Relaxed surfaces of TiHfAl (P63/mmc)

Miller indices refer to the conventional cell with roughly a = 4.8 Å, c = 5.5 Å. A slab's termination, or an adsorbate's site, needn't be the most stable one. Unless it was free, the lattice is the bulk crystal's, which may come from another functional.

A (11-20) slab (8 Al, 8 Hf and 8 Ti atoms), relaxed in RPBE:
24
Lattice="5.7378 0 0 0 8.2697 0 0 0 22.1592" pbc="T T F"
Al 1.434 2.568 7.414
Hf 4.303 2.87 7.435
Hf 1.434 5.4 7.435
Al 4.303 5.702 7.414
Ti 0 0 7.714
Ti 2.869 0 7.714
Ti 0 4.135 9.748
Ti 2.869 4.135 9.748
Al 4.303 1.42 9.821
Al 1.434 6.849 9.821
Hf 1.434 1.357 9.936
Hf 4.303 6.912 9.936
Hf 4.303 2.777 12.223
Hf 1.434 5.492 12.223
Al 1.434 2.714 12.338
Al 4.303 5.555 12.338
Ti 0 0 12.412
Ti 2.869 0 12.412
Ti 0 4.135 14.446
Ti 2.869 4.135 14.446
Hf 1.434 1.265 14.724
Al 4.303 1.567 14.745
Al 1.434 6.703 14.745
Hf 4.303 7.005 14.724
